Relaxed crystal structures

Nb5Re (Cmmm), relaxed in r2SCAN:
{"group": "Cmmm", "cell": {"a": 4.581, "b": 13.977, "c": 3.245}, "sites": [["Nb", "2a", 0, 0, 0], ["Nb", "4i", 0, 0.339, 0], ["Nb", "4j", 0, 0.1662, 0.5], ["Re", "2c", 0.5, 0, 0.5]]}

Nb5Re (Cmmm), relaxed in r2SCAN:
{"group": "Cmmm", "cell": {"a": 4.623, "b": 9.816, "c": 4.569}, "sites": [["Nb", "2a", 0, 0, 0], ["Nb", "4i", 0, 0.3384, 0], ["Nb", "4j", 0, 0.1625, 0.5], ["Re", "2c", 0.5, 0, 0.5]]}
